Relaxed structures from a DFT study of these cases:
- Pd (Fm-3m)
- pseudomorphic Pd on Ag(100)

They can include metastable forms and reference structures, such as a clean host or a free molecule. Learned potentials proposed many of the starting structures, and made any amorphous part.

Whole layers (Ag9Pd), relaxed in r2SCAN+rVV10 with the first 2 atoms held:
10
Lattice="2.8829 0 0 0 2.8829 0 0 0 38.3" pbc="T T F"
Ag 0 0 2
Ag 1.441 1.441 4.039
Ag 0 0 6.086
Ag 1.441 1.441 8.133
Ag 0 0 10.175
Ag 1.441 1.441 12.217
Ag 0 0 14.259
Ag 1.441 1.441 16.295
Ag 0 0 18.319
Pd 1.441 1.441 20.204

Whole layers (Ag9Pd), relaxed in PBEsol with the first 2 atoms held:
10
Lattice="2.8668 0 0 0 2.8668 0 0 0 38.0859" pbc="T T F"
Ag 0 0 1.989
Ag 1.433 1.433 4.016
Ag 0 0 6.049
Ag 1.433 1.433 8.082
Ag 0 0 10.112
Ag 1.433 1.433 12.141
Ag 0 0 14.171
Ag 1.433 1.433 16.194
Ag 0 0 18.205
Pd 1.433 1.433 20.079

Whole layers (Ag9Pd), relaxed in rev-vdW-DF2 with the first 2 atoms held:
10
Lattice="2.9051 0 0 0 2.9051 0 0 0 38.5961" pbc="T T F"
Ag 0 0 2.015
Ag 1.453 1.453 4.07
Ag 0 0 6.131
Ag 1.453 1.453 8.193
Ag 0 0 10.251
Ag 1.453 1.453 12.308
Ag 0 0 14.366
Ag 1.453 1.453 16.416
Ag 0 0 18.455
Pd 1.453 1.453 20.352

Whole layers (Ag9Pd), relaxed in RPBE with the first 2 atoms held:
10
Lattice="2.9775 0 0 0 2.9775 0 0 0 39.5578" pbc="T T F"
Ag 0 0 2.066
Ag 1.489 1.489 4.171
Ag 0 0 6.282
Ag 1.489 1.489 8.396
Ag 0 0 10.505
Ag 1.489 1.489 12.614
Ag 0 0 14.724
Ag 1.489 1.489 16.826
Ag 0 0 18.915
Pd 1.489 1.489 20.825

Whole layers (Ag9Pd2, net moment 0.3 μB), relaxed in r2SCAN+rVV10 with the first 2 atoms held:
11
Lattice="2.8829 0 0 0 2.8829 0 0 0 38.3" pbc="T T F"
Ag 0 0 2
Ag 1.441 1.441 4.039
Ag 0 0 6.086
Ag 1.442 1.442 8.133
Ag 0.001 0.001 10.175
Ag 1.442 1.442 12.218
Ag 0.001 0.001 14.261
Ag 1.442 1.442 16.3
Ag 0.001 0.001 18.319
Pd 1.442 1.442 20.226
Pd 0.001 0.001 22.025

Whole layers (Ag9Pd2), relaxed in PBEsol with the first 2 atoms held:
11
Lattice="2.8668 0 0 0 2.8668 0 0 0 38.0859" pbc="T T F"
Ag 0 0 1.989
Ag 1.433 1.433 4.016
Ag 0 0 6.05
Ag 1.433 1.433 8.083
Ag 0 0 10.114
Ag 1.433 1.433 12.146
Ag 0 0 14.176
Ag 1.433 1.433 16.204
Ag 2.866 2.866 18.213
Pd 1.433 1.433 20.123
Pd 0 0 21.904

Whole layers (Ag9Pd2), relaxed in rev-vdW-DF2 with the first 2 atoms held:
11
Lattice="2.9051 0 0 0 2.9051 0 0 0 38.5961" pbc="T T F"
Ag 0 0 2.015
Ag 1.453 1.453 4.07
Ag 2.905 2.905 6.13
Ag 1.452 1.452 8.191
Ag 2.904 2.904 10.249
Ag 1.451 1.451 12.308
Ag 2.903 2.903 14.366
Ag 1.45 1.45 16.421
Ag 2.902 2.902 18.455
Pd 1.45 1.45 20.376
Pd 2.902 2.902 22.177

Whole layers (Ag9Pd2), relaxed in RPBE with the first 2 atoms held:
11
Lattice="2.9775 0 0 0 2.9775 0 0 0 39.5578" pbc="T T F"
Ag 0 0 2.066
Ag 1.489 1.489 4.171
Ag 0 0 6.284
Ag 1.489 1.489 8.398
Ag 0 0 10.508
Ag 1.489 1.489 12.618
Ag 0 0 14.728
Ag 1.489 1.489 16.836
Ag 0 0 18.924
Pd 1.489 1.489 20.867
Pd 0 0 22.665

Whole layers (Ag9Pd3, net moment 1 μB), relaxed in r2SCAN+rVV10 with the first 2 atoms held:
12
Lattice="2.8829 0 0 0 2.8829 0 0 0 38.3" pbc="T T F"
Ag 0 0 2
Ag 1.441 1.441 4.039
Ag 0 0 6.086
Ag 1.441 1.441 8.131
Ag 0 0 10.173
Ag 1.441 1.441 12.213
Ag 0 0 14.255
Ag 1.441 1.441 16.292
Ag 2.882 2.882 18.315
Pd 1.441 1.441 20.234
Pd 2.882 2.882 22.047
Pd 1.441 1.441 23.821

Whole layers (Ag9Pd3, net moment 0.5 μB), relaxed in PBEsol with the first 2 atoms held:
12
Lattice="2.8668 0 0 0 2.8668 0 0 0 38.0859" pbc="T T F"
Ag 0 0 1.989
Ag 1.433 1.433 4.016
Ag 0 0 6.049
Ag 1.433 1.433 8.082
Ag 0 0 10.112
Ag 1.433 1.433 12.141
Ag 0 0 14.171
Ag 1.433 1.433 16.197
Ag 0 0 18.21
Pd 1.433 1.433 20.126
Pd 0 0 21.935
Pd 1.433 1.433 23.702

Whole layers (Ag9Pd3, net moment 0.6 μB), relaxed in rev-vdW-DF2 with the first 2 atoms held:
12
Lattice="2.9051 0 0 0 2.9051 0 0 0 38.5961" pbc="T T F"
Ag 0 0 2.015
Ag 1.453 1.453 4.07
Ag 0 0 6.131
Ag 1.453 1.453 8.192
Ag 0 0 10.25
Ag 1.453 1.453 12.307
Ag 0 0 14.365
Ag 1.453 1.453 16.419
Ag 0.001 0.001 18.458
Pd 1.453 1.453 20.388
Pd 0.001 0.001 22.207
Pd 1.453 1.453 23.993

Whole layers (Ag9Pd3, net moment 0.8 μB), relaxed in RPBE with the first 2 atoms held:
12
Lattice="2.9775 0 0 0 2.9775 0 0 0 39.5578" pbc="T T F"
Ag 0 0 2.066
Ag 1.489 1.489 4.171
Ag 0 0 6.285
Ag 1.489 1.489 8.399
Ag 0 0 10.509
Ag 1.489 1.489 12.617
Ag 0 0 14.729
Ag 1.489 1.489 16.835
Ag 0 0 18.927
Pd 1.489 1.489 20.883
Pd 0 0 22.703
Pd 1.489 1.489 24.487

Whole layers (Ag9Pd), relaxed in r2SCAN+rVV10 with the first 2 atoms held:
10
Lattice="2.8829 0 0 0 2.8829 0 0 0 38.3" pbc="T T F"
Ag 0 0 2
Ag 1.441 1.441 4.039
Ag 0 0 6.086
Ag 1.441 1.441 8.133
Ag 0 0 10.175
Ag 1.441 1.441 12.217
Ag 0 0 14.256
Ag 1.441 1.441 16.278
Pd 0 0 18.193
Ag 1.441 1.441 20.084

Whole layers (Ag9Pd), relaxed in PBEsol with the first 2 atoms held:
10
Lattice="2.8668 0 0 0 2.8668 0 0 0 38.0859" pbc="T T F"
Ag 0 0 1.989
Ag 1.433 1.433 4.016
Ag 0 0 6.05
Ag 1.433 1.433 8.084
Ag 0 0 10.114
Ag 1.433 1.433 12.144
Ag 0 0 14.171
Ag 1.433 1.433 16.183
Pd 0 0 18.093
Ag 1.433 1.433 19.973

Whole layers (Ag9Pd), relaxed in rev-vdW-DF2 with the first 2 atoms held:
10
Lattice="2.9051 0 0 0 2.9051 0 0 0 38.5961" pbc="T T F"
Ag 0 0 2.015
Ag 1.453 1.453 4.07
Ag 0 0 6.131
Ag 1.453 1.453 8.194
Ag 0 0 10.251
Ag 1.453 1.453 12.309
Ag 0 0 14.364
Ag 1.453 1.453 16.402
Pd 0 0 18.329
Ag 1.453 1.453 20.234

Whole layers (Ag9Pd), relaxed in RPBE with the first 2 atoms held:
10
Lattice="2.9775 0 0 0 2.9775 0 0 0 39.5578" pbc="T T F"
Ag 0 0 2.066
Ag 1.489 1.489 4.171
Ag 0 0 6.282
Ag 1.489 1.489 8.395
Ag 0 0 10.502
Ag 1.489 1.489 12.61
Ag 0 0 14.716
Ag 1.489 1.489 16.805
Pd 0 0 18.753
Ag 1.489 1.489 20.669
